Relaxed structures from a DFT study of one He atom in porous organosilicate glass (SiCOH) with two methyl groups to three Si (modelled as Si27C18O45H54)

They can include metastable forms, forms that only their symmetry keeps from distorting, and reference structures, such as a clean host or a free molecule. Many lattices were held, and may come from another functional. Learned potentials proposed many of the starting structures, and made any amorphous part.

A cell of the film with one added He (18 C, 54 H, 1 He, 45 O and 27 Si atoms), relaxed in r2SCAN+rVV10:
145
Lattice="13.3844 -0.1208 0.0651 -0.1024 13.5384 -0.6705 0.1121 -0.6492 11.4552" pbc="T T T"
C 0.89 7.929 0.183
C 7.543 11.946 0.156
O 10.37 12.15 0.186
H 11.307 5.254 0.3
H 0.479 6.915 0.255
H 7.549 10.865 0.326
H 2.721 0.239 0.376
O 6.089 4.772 0.363
Si 8.509 2.011 0.517
H 0.109 8.643 0.461
Si 11.832 11.523 0.508
H 1.85 12.385 0.462
H 6.618 12.35 0.581
C 2.612 13.155 0.607
H 3.586 12.661 0.669
O 12.241 1.335 0.773
O 5.082 1.593 0.888
H 1.702 8.001 0.908
Si 9.026 12.725 0.914
O 12.699 12.623 1.344
O 9.105 0.808 1.411
He 2.884 4.518 1.396
O 11.722 10.18 1.39
O 7.892 3.159 1.475
H 1.766 10.47 1.535
Si 6.709 4.255 1.778
Si 12.751 0.713 2.171
H 8.199 6.146 2.188
H 2.838 9.246 2.22
H 11.077 7.35 2.446
C 2.301 10.172 2.44
O 0.848 1.376 2.465
Si 4.985 1.974 2.468
H 9.608 8.334 2.492
O 9.096 12.373 2.494
O 5.53 3.504 2.632
Si 2.307 0.69 2.714
C 7.384 5.663 2.736
H 3.046 10.946 2.653
O 3.42 1.871 2.898
H 6.607 6.41 2.924
Si 11.579 9.699 2.947
C 10.573 8.161 2.981
H 7.055 0.827 3.164
O 11.714 1.142 3.33
H 5.635 -0.197 3.464
C 6.011 0.832 3.493
O 13.059 9.417 3.537
H 7.777 5.329 3.701
O 10.862 10.886 3.797
Si 1.18 9.967 3.893
H 2.021 5.381 4.022
H 10.377 7.826 4.003
Si 9.707 12.022 3.959
O 2.226 -0.129 4.127
H 4.745 8.343 4.145
H 6.001 1.162 4.537
H 3.495 4.534 4.508
Si 1.106 12.95 4.635
H 4.658 10.037 4.651
H 7.889 10.54 4.692
H 1.908 3.801 4.792
C 2.462 4.746 4.798
O 1.124 11.346 4.754
Si 11.79 0.735 4.916
O 1.761 8.813 4.88
C 4.62 9.004 5.009
O 13.099 -0.213 5.059
C 8.367 11.447 5.075
H 7.596 12.217 5.176
O 10.485 -0.174 5.264
H 12.261 7.563 5.525
H 12.691 2.883 5.631
H 3.443 2.46 5.736
H 5.473 8.847 5.677
Si 3.039 8.611 5.872
C 11.907 2.209 5.995
H 10.974 2.776 6.043
H 4.19 11.988 5.994
H 4.433 1.056 6.121
H 8.761 11.232 6.074
O 3.066 7.067 6.34
Si 2.336 5.616 6.408
H 5.596 12.964 6.471
C 3.836 1.861 6.559
C 12.337 7.916 6.558
H 12.954 8.818 6.552
O 1.674 0.02 6.714
O 0.762 5.816 6.773
C 4.916 12.169 6.794
H 11.333 8.18 6.904
H 5.505 11.256 6.923
H 12.183 1.918 7.014
H 4.49 2.496 7.164
O 2.857 9.55 7.178
H 11.731 11.986 7.186
H 9.738 0.782 7.402
Si 2.5 1.114 7.578
O 3.09 4.807 7.612
Si 13.054 6.608 7.63
H 11.224 10.388 7.76
O 1.433 2.219 8.121
O 11.834 5.639 8.131
C 11.518 11.391 8.081
H 8.35 1.553 8.197
H 7.461 3.943 8.255
C 9.263 0.973 8.368
O 0.831 10.723 8.355
Si 4.081 12.628 8.374
Si 2.328 10.151 8.575
H 10.67 11.848 8.602
H 8.96 0.011 8.794
O 3.131 0.316 8.85
O 10.732 3.349 8.946
O 0.408 7.381 8.865
O 3.328 11.342 9.021
Si 3.282 4.993 9.213
Si 12.986 11.317 9.184
C 7.512 4.257 9.302
Si 11.787 4.534 9.322
H 7.642 5.345 9.311
O 13.285 3.907 9.397
Si 10.386 1.864 9.514
Si 1.127 3.005 9.505
O 4.815 4.793 9.648
O 2.802 6.468 9.632
O 0.085 12.924 9.59
O 11.796 1.063 9.681
H 8.405 3.818 9.749
O 2.294 9.024 9.736
Si 1.624 7.549 9.934
O 2.419 3.849 9.975
O 5.306 -0.401 10.102
O 5.538 2.267 10.053
Si 5.983 3.838 10.228
H 7.621 11.473 10.532
O 0.763 1.921 10.647
O 12.66 10.494 10.565
Si 12.966 0.7 10.733
Si 5.848 0.897 10.873
C 11.263 5.295 10.918
H 10.192 5.522 10.875
O 7.455 0.747 11.021
O 9.738 2.017 11.008
H 11.795 6.227 11.124

A cell of the film with one added He (18 C, 54 H, 1 He, 45 O and 27 Si atoms), relaxed in r2SCAN+rVV10:
145
Lattice="13.3844 -0.1208 0.0651 -0.1024 13.5384 -0.6705 0.1121 -0.6492 11.4552" pbc="T T T"
H 0.473 6.913 0.248
C 0.888 7.925 0.183
C 7.54 11.944 0.163
O 10.368 12.142 0.187
O 6.113 4.777 0.346
H 11.288 5.252 0.303
H 7.544 10.863 0.334
H 2.716 0.239 0.373
Si 8.511 2.007 0.515
H 0.109 8.641 0.462
Si 11.831 11.52 0.508
H 1.849 12.388 0.467
H 6.617 12.35 0.589
C 2.611 13.159 0.607
H 3.585 12.667 0.669
O 12.238 1.335 0.771
O 5.079 1.599 0.877
H 1.698 7.989 0.912
Si 9.025 12.722 0.916
O 12.698 12.623 1.341
O 9.109 0.804 1.408
O 11.725 10.178 1.393
O 7.894 3.153 1.474
H 1.777 10.466 1.535
He 0.38 4.46 1.724
Si 6.717 4.258 1.766
Si 12.747 0.712 2.168
H 8.22 6.137 2.181
H 2.846 9.242 2.226
C 2.311 10.171 2.442
O 0.843 1.378 2.463
Si 4.98 1.987 2.454
H 11.094 7.346 2.461
H 9.622 8.325 2.498
O 9.097 12.375 2.497
O 5.526 3.518 2.612
Si 2.306 0.7 2.709
C 7.399 5.662 2.727
H 3.058 10.943 2.652
O 3.413 1.888 2.882
H 6.63 6.417 2.914
C 10.586 8.158 2.99
Si 11.585 9.7 2.951
H 7.046 0.839 3.159
O 11.71 1.14 3.328
H 5.622 -0.179 3.462
C 6.002 0.849 3.486
O 13.067 9.428 3.541
H 7.787 5.323 3.692
O 10.863 10.886 3.798
Si 1.189 9.974 3.896
H 2.039 5.379 4.02
H 10.388 7.828 4.014
Si 9.709 12.022 3.962
O 2.233 -0.113 4.126
H 4.748 8.332 4.153
H 5.99 1.185 4.529
H 3.504 4.527 4.522
Si 1.112 12.96 4.631
H 4.668 10.028 4.656
H 7.891 10.541 4.697
H 1.912 3.801 4.792
C 2.469 4.742 4.802
O 1.141 11.356 4.753
Si 11.793 0.734 4.914
O 1.766 8.82 4.886
C 4.625 8.996 5.016
O 13.103 -0.215 5.051
C 8.37 11.448 5.079
H 7.598 12.218 5.179
O 10.489 -0.175 5.267
H 12.262 7.563 5.529
H 12.696 2.882 5.622
H 3.45 2.462 5.737
H 5.477 8.836 5.684
Si 3.041 8.61 5.878
C 11.914 2.209 5.991
H 10.981 2.777 6.04
H 4.175 11.986 5.991
H 4.44 1.06 6.13
H 8.764 11.233 6.077
O 3.062 7.066 6.346
Si 2.333 5.614 6.411
H 5.586 12.957 6.462
C 3.841 1.866 6.564
C 12.338 7.916 6.561
H 12.956 8.818 6.555
O 1.671 0.035 6.711
O 0.758 5.812 6.77
C 4.905 12.165 6.788
H 11.335 8.181 6.908
H 5.49 11.25 6.917
H 12.194 1.921 7.009
H 4.492 2.504 7.168
O 2.864 9.55 7.184
H 11.735 11.984 7.184
H 9.742 0.784 7.398
Si 2.501 1.122 7.579
O 3.083 4.806 7.619
Si 13.056 6.607 7.631
H 11.225 10.386 7.758
O 1.437 2.229 8.125
O 11.837 5.64 8.138
C 11.52 11.389 8.079
H 8.354 1.555 8.193
H 7.455 3.945 8.228
C 9.266 0.974 8.364
O 0.832 10.72 8.357
Si 4.079 12.629 8.371
Si 2.331 10.151 8.579
H 10.672 11.847 8.599
H 8.962 0.012 8.789
O 3.128 0.317 8.849
O 10.737 3.348 8.947
O 0.418 7.38 8.863
O 3.327 11.345 9.025
Si 3.284 4.993 9.219
Si 12.986 11.314 9.184
C 7.514 4.26 9.274
Si 11.788 4.535 9.328
H 7.643 5.348 9.28
O 13.287 3.911 9.409
Si 10.389 1.863 9.512
Si 1.13 3.008 9.513
O 4.818 4.792 9.644
O 2.808 6.469 9.64
O 0.084 12.921 9.591
O 11.798 1.062 9.678
H 8.411 3.823 9.713
O 2.297 9.025 9.741
Si 1.629 7.548 9.938
O 5.551 2.268 10.041
O 2.421 3.851 9.988
O 5.309 -0.398 10.092
Si 5.994 3.839 10.212
H 7.616 11.469 10.539
O 0.765 1.917 10.647
O 12.657 10.49 10.565
Si 12.967 0.698 10.731
Si 5.852 0.898 10.865
C 11.255 5.295 10.921
H 10.186 5.528 10.868
O 7.458 0.742 11.02
O 9.74 2.015 11.005
H 11.79 6.224 11.133

A cell of the film with one added He (18 C, 54 H, 1 He, 45 O and 27 Si atoms), relaxed in r2SCAN+rVV10:
145
Lattice="13.3844 -0.1208 0.0651 -0.1024 13.5384 -0.6705 0.1121 -0.6492 11.4552" pbc="T T T"
C 0.881 7.932 0.188
C 7.542 11.941 0.165
O 10.37 12.137 0.186
O 6.141 4.768 0.323
H 11.303 5.246 0.311
H 0.483 6.915 0.264
H 7.547 10.859 0.336
H 2.716 0.244 0.372
Si 8.513 2.005 0.521
H 0.09 8.639 0.453
Si 11.834 11.519 0.512
H 1.846 12.395 0.466
H 6.62 12.347 0.592
C 2.608 13.165 0.606
H 3.582 12.672 0.672
O 12.23 1.33 0.773
O 5.067 1.617 0.862
H 1.686 8.02 0.92
Si 9.029 12.718 0.917
He 3.345 5.817 1.295
O 12.695 12.623 1.349
O 9.115 0.8 1.408
O 11.728 10.177 1.395
O 7.897 3.145 1.488
H 1.781 10.474 1.535
Si 6.723 4.261 1.756
Si 12.742 0.713 2.172
H 8.233 6.133 2.169
H 2.848 9.244 2.219
Si 4.972 2.003 2.44
C 2.316 10.173 2.44
O 0.838 1.382 2.462
H 11.102 7.344 2.46
H 9.628 8.322 2.499
O 9.103 12.371 2.498
O 5.519 3.534 2.597
Si 2.303 0.708 2.707
C 7.404 5.668 2.711
H 3.065 10.942 2.651
O 3.406 1.901 2.873
H 6.638 6.43 2.882
C 10.592 8.155 2.991
Si 11.59 9.698 2.954
H 7.039 0.854 3.144
O 11.706 1.141 3.333
H 5.615 -0.162 3.454
C 5.995 0.866 3.473
O 13.073 9.429 3.542
H 7.779 5.337 3.683
O 10.866 10.882 3.802
Si 1.195 9.977 3.894
H 2.016 5.358 4.029
H 10.395 7.823 4.014
Si 9.712 12.018 3.964
O 2.234 -0.102 4.125
H 4.754 8.324 4.162
H 5.985 1.206 4.514
H 3.491 4.52 4.525
Si 1.116 12.965 4.63
H 4.673 10.021 4.661
H 7.893 10.535 4.692
O 1.147 11.361 4.748
H 1.906 3.786 4.814
C 2.457 4.731 4.813
Si 11.792 0.733 4.918
O 1.77 8.824 4.886
C 4.629 8.99 5.023
O 13.105 -0.211 5.053
C 8.369 11.442 5.077
H 7.597 12.211 5.174
O 10.491 -0.18 5.271
H 12.267 7.566 5.533
H 12.695 2.879 5.632
H 3.453 2.466 5.748
H 5.479 8.832 5.694
Si 3.042 8.607 5.88
C 11.91 2.207 5.998
H 10.977 2.776 6.044
H 4.181 11.98 5.99
H 4.446 1.066 6.14
H 8.76 11.226 6.076
O 3.056 7.062 6.344
Si 2.326 5.611 6.417
H 5.589 12.957 6.462
C 3.843 1.869 6.574
C 12.337 7.918 6.565
H 12.954 8.821 6.563
O 1.676 0.035 6.712
O 0.752 5.811 6.775
C 4.91 12.162 6.788
H 11.332 8.182 6.907
H 5.5 11.25 6.916
H 12.185 1.916 7.016
H 4.492 2.507 7.182
O 2.864 9.545 7.188
H 11.728 11.98 7.194
H 9.737 0.785 7.404
Si 2.503 1.119 7.585
O 3.077 4.807 7.627
Si 13.052 6.609 7.638
H 11.228 10.381 7.772
O 1.438 2.222 8.135
O 11.832 5.645 8.147
C 11.52 11.385 8.09
H 8.348 1.554 8.2
H 7.431 3.955 8.188
C 9.262 0.976 8.371
O 0.838 10.724 8.362
Si 4.084 12.624 8.371
Si 2.335 10.149 8.583
H 10.674 11.84 8.614
H 8.961 0.013 8.797
O 3.13 0.309 8.852
O 0.417 7.381 8.867
O 10.736 3.349 8.951
O 3.336 11.338 9.027
C 7.507 4.266 9.234
Si 3.281 4.992 9.226
H 7.635 5.355 9.243
Si 12.991 11.316 9.19
Si 11.789 4.535 9.334
O 13.289 3.912 9.407
Si 10.386 1.865 9.517
Si 1.129 3.007 9.519
O 4.817 4.789 9.645
O 0.086 12.925 9.593
O 11.794 1.061 9.681
H 8.412 3.829 9.657
O 2.806 6.467 9.651
O 2.298 9.023 9.745
Si 1.627 7.549 9.944
O 5.564 2.263 10.019
O 2.421 3.848 9.995
O 5.316 -0.401 10.09
Si 6.003 3.837 10.193
H 7.617 11.466 10.541
O 12.667 10.493 10.571
Si 12.962 0.699 10.736
O 0.757 1.923 10.658
Si 5.854 0.9 10.858
C 11.261 5.289 10.931
H 10.189 5.515 10.885
O 7.458 0.74 11.028
O 9.737 2.018 11.01
H 11.791 6.221 11.142

A cell of the film with one added He (18 C, 54 H, 1 He, 45 O and 27 Si atoms), relaxed in r2SCAN+rVV10:
145
Lattice="13.3844 -0.1208 0.0651 -0.1024 13.5384 -0.6705 0.1121 -0.6492 11.4552" pbc="T T T"
H 0.466 6.909 0.247
C 0.883 7.92 0.179
C 7.538 11.95 0.168
O 10.366 12.148 0.194
O 6.109 4.78 0.345
H 11.314 5.294 0.291
H 7.542 10.868 0.339
H 2.703 0.241 0.372
Si 8.504 2.011 0.518
H 0.106 8.638 0.459
Si 11.829 11.519 0.507
H 1.843 12.387 0.47
H 6.615 12.356 0.594
C 2.602 13.161 0.606
H 3.579 12.673 0.666
O 12.232 1.331 0.779
O 5.078 1.595 0.882
H 1.696 7.984 0.904
Si 9.023 12.728 0.921
O 12.701 12.617 1.34
O 9.106 0.81 1.411
O 11.722 10.175 1.389
O 7.882 3.153 1.48
H 1.782 10.455 1.529
Si 6.708 4.262 1.768
Si 12.743 0.705 2.175
H 8.208 6.141 2.189
H 2.852 9.234 2.223
C 2.317 10.162 2.437
O 0.836 1.377 2.472
Si 4.974 1.989 2.458
H 11.119 7.337 2.452
H 9.636 8.302 2.491
O 9.095 12.381 2.503
O 5.513 3.523 2.612
H 3.063 10.936 2.643
Si 2.301 0.699 2.711
C 7.385 5.666 2.731
He 10.79 3.992 2.751
O 3.406 1.888 2.882
H 6.613 6.42 2.913
Si 11.587 9.694 2.947
C 10.602 8.143 2.984
H 7.042 0.848 3.167
O 11.703 1.122 3.336
H 5.621 -0.173 3.471
C 5.998 0.856 3.494
O 13.071 9.435 3.538
H 7.768 5.329 3.699
O 10.853 10.873 3.794
Si 1.196 9.968 3.892
H 2.05 5.375 4.013
H 10.407 7.809 4.007
Si 9.704 12.013 3.965
O 2.234 -0.117 4.127
H 4.755 8.347 4.153
H 5.985 1.193 4.536
H 3.512 4.522 4.52
Si 1.116 12.949 4.631
H 4.657 10.041 4.657
H 7.882 10.532 4.686
H 1.918 3.799 4.787
C 2.477 4.74 4.797
O 1.161 11.346 4.756
Si 11.795 0.713 4.921
O 1.768 8.807 4.878
O 13.102 -0.241 5.047
C 4.624 9.008 5.016
C 8.361 11.436 5.075
H 7.591 12.207 5.178
O 10.489 -0.191 5.28
H 12.271 7.571 5.516
H 12.718 2.851 5.635
H 3.447 2.461 5.747
H 5.478 8.857 5.685
Si 3.043 8.607 5.875
C 11.927 2.186 6.001
H 10.999 2.764 6.048
H 4.181 11.982 5.994
H 4.432 1.054 6.133
H 8.752 11.214 6.073
O 3.076 7.062 6.339
Si 2.34 5.613 6.405
H 5.588 12.958 6.468
C 3.836 1.86 6.571
C 12.341 7.918 6.551
H 12.957 8.822 6.553
O 1.664 0.031 6.711
O 0.766 5.818 6.761
C 4.908 12.164 6.792
H 11.335 8.18 6.894
H 5.497 11.251 6.921
H 12.201 1.895 7.02
H 4.49 2.493 7.177
O 2.852 9.544 7.181
H 11.733 11.996 7.185
H 9.736 0.782 7.407
Si 2.495 1.115 7.583
O 3.084 4.8 7.614
Si 13.055 6.606 7.619
H 11.226 10.394 7.75
O 1.43 2.218 8.132
O 11.836 5.633 8.113
C 11.518 11.396 8.077
H 8.347 1.558 8.196
H 7.437 3.942 8.223
C 9.258 0.976 8.372
O 0.831 10.727 8.358
Si 4.077 12.623 8.374
Si 2.326 10.148 8.578
H 10.669 11.85 8.597
H 8.952 0.016 8.799
O 3.12 0.306 8.852
O 10.731 3.351 8.947
O 0.405 7.375 8.86
O 3.33 11.335 9.024
Si 3.278 4.991 9.214
Si 12.983 11.32 9.184
C 7.504 4.259 9.268
Si 11.786 4.539 9.314
H 7.632 5.347 9.273
O 13.284 3.913 9.399
Si 10.381 1.868 9.517
Si 1.123 3.008 9.514
O 4.811 4.792 9.645
O 2.799 6.467 9.627
O 0.079 12.926 9.594
O 11.787 1.063 9.687
H 8.404 3.822 9.702
O 2.286 9.021 9.738
Si 1.618 7.544 9.931
O 5.543 2.267 10.047
O 2.416 3.849 9.984
O 5.304 -0.4 10.097
Si 5.988 3.839 10.214
H 7.613 11.474 10.544
O 12.651 10.493 10.561
Si 12.958 0.701 10.739
O 0.752 1.926 10.656
Si 5.847 0.897 10.869
C 11.259 5.318 10.899
H 10.186 5.534 10.856
O 7.454 0.743 11.021
O 9.731 2.024 11.011
H 11.783 6.259 11.088

A cell of the film with one added He (18 C, 54 H, 1 He, 45 O and 27 Si atoms), relaxed in r2SCAN+rVV10:
145
Lattice="13.3844 -0.1208 0.0651 -0.1024 13.5384 -0.6705 0.1121 -0.6492 11.4552" pbc="T T T"
H 0.469 6.915 0.234
C 0.886 7.926 0.174
C 7.54 11.952 0.163
O 10.366 12.146 0.184
H 11.309 5.273 0.295
H 7.543 10.872 0.341
H 2.713 0.257 0.361
O 6.091 4.785 0.357
H 1.838 12.405 0.447
Si 8.516 2.014 0.499
H 0.106 8.642 0.451
Si 11.832 11.531 0.51
H 6.617 12.362 0.586
C 2.604 13.171 0.591
H 3.577 12.673 0.65
O 12.239 1.352 0.77
O 5.098 1.596 0.877
H 1.692 7.986 0.907
Si 9.027 12.732 0.912
O 12.692 12.639 1.342
O 9.112 0.814 1.397
O 11.729 10.191 1.398
O 7.893 3.162 1.451
H 1.742 10.484 1.523
Si 6.715 4.26 1.766
Si 12.747 0.729 2.168
H 8.209 6.147 2.179
H 2.817 9.25 2.182
C 2.291 10.179 2.417
O 0.845 1.39 2.46
Si 4.987 1.981 2.454
H 11.099 7.354 2.452
H 9.624 8.33 2.488
O 9.101 12.394 2.494
O 5.538 3.509 2.622
H 3.044 10.946 2.62
Si 2.307 0.707 2.699
C 7.401 5.657 2.731
O 3.417 1.892 2.87
H 6.628 6.403 2.941
C 10.587 8.163 2.983
Si 11.582 9.708 2.953
H 7.034 0.795 3.155
O 11.715 1.16 3.331
H 5.59 -0.185 3.485
C 5.993 0.834 3.492
O 13.061 9.439 3.551
H 7.808 5.309 3.685
O 10.85 10.888 3.8
Si 1.19 9.98 3.886
H 2.056 5.378 4.007
H 10.386 7.828 4.004
Si 9.707 12.036 3.96
O 2.239 -0.109 4.114
He 8.956 2.287 4.208
H 4.768 8.354 4.155
H 6 1.184 4.529
H 3.52 4.529 4.519
Si 1.119 12.964 4.62
H 4.665 10.05 4.651
H 7.865 10.581 4.687
O 1.156 11.36 4.747
H 1.927 3.804 4.785
C 2.483 4.746 4.794
Si 11.804 0.739 4.913
O 1.776 8.825 4.87
O 13.108 -0.219 5.032
C 4.632 9.019 5.014
C 8.358 11.479 5.073
H 7.6 12.262 5.174
O 10.499 -0.168 5.266
H 12.263 7.582 5.525
H 12.725 2.873 5.641
H 3.453 2.475 5.741
H 5.482 8.873 5.689
Si 3.047 8.62 5.868
C 11.942 2.2 6.008
H 4.185 11.988 5.985
H 4.44 1.067 6.122
H 11.013 2.772 6.074
H 8.746 11.254 6.072
O 3.075 7.074 6.33
Si 2.344 5.624 6.399
H 5.589 12.969 6.457
C 3.843 1.871 6.562
C 12.345 7.929 6.558
H 12.964 8.83 6.555
O 1.669 0.045 6.7
O 0.768 5.825 6.752
C 4.912 12.173 6.783
H 11.344 8.194 6.912
H 5.505 11.262 6.912
H 12.23 1.894 7.019
H 4.497 2.503 7.171
O 2.857 9.553 7.177
H 11.734 12.003 7.196
H 9.762 0.784 7.39
Si 2.501 1.126 7.574
O 3.088 4.819 7.613
Si 13.066 6.615 7.62
H 11.233 10.399 7.761
O 1.44 2.232 8.124
O 11.85 5.645 8.125
C 11.524 11.401 8.088
H 8.373 1.566 8.173
H 7.497 3.938 8.264
C 9.281 0.982 8.352
O 0.837 10.73 8.362
Si 4.082 12.633 8.365
Si 2.334 10.155 8.576
H 10.675 11.851 8.613
H 8.971 0.023 8.781
O 3.125 0.315 8.841
O 10.746 3.358 8.938
O 0.43 7.383 8.852
O 3.336 11.345 9.018
Si 3.293 5.001 9.211
Si 12.992 11.326 9.19
C 7.532 4.264 9.308
Si 11.798 4.544 9.319
H 7.658 5.352 9.308
O 13.297 3.92 9.408
Si 10.401 1.873 9.501
Si 1.139 3.015 9.511
O 4.83 4.799 9.631
O 2.819 6.476 9.641
O 0.091 12.932 9.597
O 11.812 1.076 9.672
O 2.303 9.03 9.738
H 8.42 3.832 9.771
Si 1.636 7.552 9.932
O 5.551 2.275 10.045
O 2.433 3.856 9.979
O 5.311 -0.391 10.086
Si 5.995 3.847 10.22
H 7.617 11.471 10.538
O 0.775 1.928 10.65
O 12.664 10.5 10.57
Si 12.974 0.711 10.733
Si 5.859 0.902 10.86
C 11.263 5.308 10.909
H 10.191 5.528 10.86
O 7.467 0.746 11
O 9.748 2.021 10.994
H 11.788 6.245 11.114

A cell of the film with one added He (18 C, 54 H, 1 He, 45 O and 27 Si atoms), relaxed in r2SCAN+rVV10:
145
Lattice="13.3844 -0.1208 0.0651 -0.1024 13.5384 -0.6705 0.1121 -0.6492 11.4552" pbc="T T T"
H 0.47 6.896 0.249
C 0.883 7.908 0.183
C 7.526 11.947 0.182
O 10.355 12.141 0.201
O 6.103 4.771 0.337
H 11.303 5.261 0.303
H 2.704 0.242 0.38
H 7.53 10.866 0.355
Si 8.502 2.006 0.526
H 0.105 8.624 0.462
Si 11.819 11.517 0.515
H 1.836 12.388 0.471
H 6.605 12.355 0.61
C 2.598 13.159 0.612
H 3.573 12.666 0.673
O 12.227 1.333 0.787
O 5.069 1.597 0.882
H 1.695 7.974 0.91
Si 9.015 12.724 0.931
O 12.688 12.617 1.349
O 9.1 0.806 1.423
O 11.716 10.172 1.396
O 7.879 3.152 1.481
H 1.756 10.455 1.529
Si 6.702 4.26 1.763
Si 12.736 0.705 2.183
H 8.217 6.128 2.179
H 2.831 9.233 2.212
H 11.096 7.335 2.447
C 2.295 10.16 2.433
O 0.831 1.372 2.479
Si 4.968 1.991 2.458
H 9.618 8.306 2.487
O 9.089 12.376 2.512
O 5.507 3.525 2.609
H 3.042 10.934 2.64
Si 2.297 0.696 2.718
C 7.383 5.668 2.717
O 3.402 1.886 2.887
H 6.619 6.434 2.883
C 10.582 8.141 2.98
Si 11.575 9.687 2.951
He 10.58 4.226 3.119
H 7.041 0.862 3.172
O 11.698 1.127 3.344
H 5.625 -0.168 3.475
C 5.996 0.864 3.496
O 13.057 9.416 3.543
H 7.752 5.338 3.692
O 10.849 10.868 3.802
Si 1.18 9.961 3.891
H 2.032 5.37 4.012
H 10.384 7.803 4.002
Si 9.701 12.009 3.973
O 2.23 -0.119 4.134
H 4.748 8.336 4.159
H 5.978 1.203 4.537
H 3.496 4.519 4.516
Si 1.109 12.946 4.637
H 4.649 10.031 4.656
H 7.878 10.531 4.699
H 1.903 3.794 4.786
C 2.461 4.735 4.796
O 1.137 11.342 4.75
Si 11.787 0.719 4.929
O 1.759 8.807 4.88
C 4.616 9 5.019
O 13.1 -0.226 5.059
C 8.36 11.434 5.088
H 7.592 12.206 5.191
O 10.487 -0.194 5.285
H 12.245 7.572 5.535
H 12.687 2.869 5.637
H 5.468 8.851 5.69
H 3.431 2.458 5.758
Si 3.033 8.603 5.877
C 11.908 2.192 6.009
H 4.187 11.977 5.999
H 4.423 1.051 6.129
H 10.974 2.757 6.063
H 8.752 11.211 6.085
O 3.06 7.057 6.341
Si 2.325 5.608 6.403
H 5.589 12.957 6.477
C 3.827 1.853 6.575
C 12.327 7.917 6.569
H 12.946 8.818 6.567
O 1.667 0.012 6.721
O 0.749 5.813 6.757
C 4.913 12.159 6.798
H 11.326 8.181 6.923
H 5.506 11.248 6.925
H 12.194 1.903 7.025
H 4.483 2.485 7.182
O 2.845 9.539 7.184
H 11.75 12.003 7.188
H 9.74 0.762 7.418
Si 2.492 1.101 7.591
O 3.066 4.795 7.613
Si 13.048 6.6 7.628
H 11.234 10.402 7.745
O 1.424 2.201 8.14
O 11.832 5.628 8.131
C 11.526 11.402 8.077
H 8.351 1.541 8.203
H 7.456 3.914 8.226
C 9.262 0.961 8.381
O 0.832 10.721 8.374
Si 4.08 12.613 8.38
Si 2.326 10.14 8.585
H 10.674 11.857 8.591
H 8.957 0.003 8.814
O 3.123 0.296 8.859
O 0.412 7.365 8.862
O 10.73 3.342 8.954
O 3.334 11.324 9.03
Si 3.277 4.98 9.211
Si 12.982 11.318 9.194
C 7.51 4.242 9.268
Si 11.786 4.528 9.327
H 7.637 5.33 9.264
O 13.284 3.902 9.406
Si 10.383 1.859 9.525
Si 1.123 2.997 9.52
O 4.814 4.777 9.627
O 2.804 6.456 9.638
O 0.081 12.922 9.61
O 11.793 1.06 9.694
H 8.405 3.811 9.718
O 2.29 9.01 9.743
Si 1.623 7.533 9.937
O 5.543 2.254 10.041
O 2.419 3.838 9.985
O 5.307 -0.412 10.105
Si 5.987 3.827 10.205
O 12.641 10.49 10.569
H 7.599 11.471 10.558
O 0.756 1.92 10.668
Si 12.959 0.697 10.75
Si 5.845 0.89 10.872
C 11.259 5.296 10.917
H 10.188 5.522 10.871
O 7.452 0.736 11.03
O 9.731 2.014 11.017
H 11.79 6.23 11.119
